Relaxed crystal structures

GdHg2F8 (I-42m), relaxed in r2SCAN:
{"group": "I-42m", "cell": {"a": 5.434, "c": 11.19}, "sites": [["Gd", "2a", 0, 0, 0], ["Hg", "4e", 0, 0, 0.3289], ["F", "8i", 0.1765, 0.1765, 0.176], ["F", "8i", 0.2214, 0.2214, 0.4453]]}

Hg3F5 (I4/mmm), relaxed in r2SCAN:
{"group": "I4/mmm", "cell": {"a": 3.828, "c": 33.54}, "sites": [["Hg", "4e", 0, 0, 0.0377], ["Hg", "4e", 0, 0, 0.3763], ["Hg", "4e", 0, 0, 0.2075], ["F", "4e", 0, 0, 0.1006], ["F", "4e", 0, 0, 0.44], ["F", "8g", 0, 0.5, 0.1654], ["F", "4d", 0, 0.5, 0.25]]}

Hg7F13 (I4/mmm), relaxed in r2SCAN:
{"group": "I4/mmm", "cell": {"a": 3.898, "c": 38.57}, "sites": [["Hg", "2a", 0, 0, 0], ["Hg", "4e", 0, 0, 0.4299], ["Hg", "4e", 0, 0, 0.1416], ["Hg", "4e", 0, 0, 0.2861], ["F", "2b", 0, 0, 0.5], ["F", "4e", 0, 0, 0.0525], ["F", "8g", 0, 0.5, 0.1045], ["F", "8g", 0, 0.5, 0.1774], ["F", "4d", 0, 0.5, 0.25]]}

HgF2 (P4/mmm), relaxed in r2SCAN:
{"group": "P4/mmm", "cell": {"a": 3.869, "c": 17.554}, "sites": [["Hg", "1a", 0, 0, 0], ["Hg", "2h", 0.5, 0.5, 0.181], ["Hg", "2g", 0, 0, 0.3397], ["Hg", "1d", 0.5, 0.5, 0.5], ["F", "2g", 0, 0, 0.1156], ["F", "2h", 0.5, 0.5, 0.065], ["F", "4i", 0, 0.5, 0.2597], ["F", "4i", 0, 0.5, 0.4199]]}

Hg7F12 (P4/mmm), relaxed in r2SCAN:
{"group": "P4/mmm", "cell": {"a": 3.85, "c": 19.525}, "sites": [["Hg", "2g", 0, 0, 0.0647], ["Hg", "2h", 0.5, 0.5, 0.2121], ["Hg", "2g", 0, 0, 0.3551], ["Hg", "1d", 0.5, 0.5, 0.5], ["F", "2g", 0, 0, 0.1725], ["F", "2h", 0.5, 0.5, 0.1028], ["F", "4i", 0, 0.5, 0.2831], ["F", "4i", 0, 0.5, 0.4276]]}

Hg7F13 (P4/mmm), relaxed in r2SCAN:
{"group": "P4/mmm", "cell": {"a": 3.764, "c": 20.46}, "sites": [["Hg", "2g", 0, 0, 0.0659], ["Hg", "2h", 0.5, 0.5, 0.2181], ["Hg", "2g", 0, 0, 0.3585], ["Hg", "1d", 0.5, 0.5, 0.5], ["F", "2g", 0, 0, 0.1699], ["F", "2h", 0.5, 0.5, 0.1161], ["F", "4i", 0, 0.5, 0.2879], ["F", "4i", 0, 0.5, 0.4293], ["F", "1c", 0.5, 0.5, 0]]}
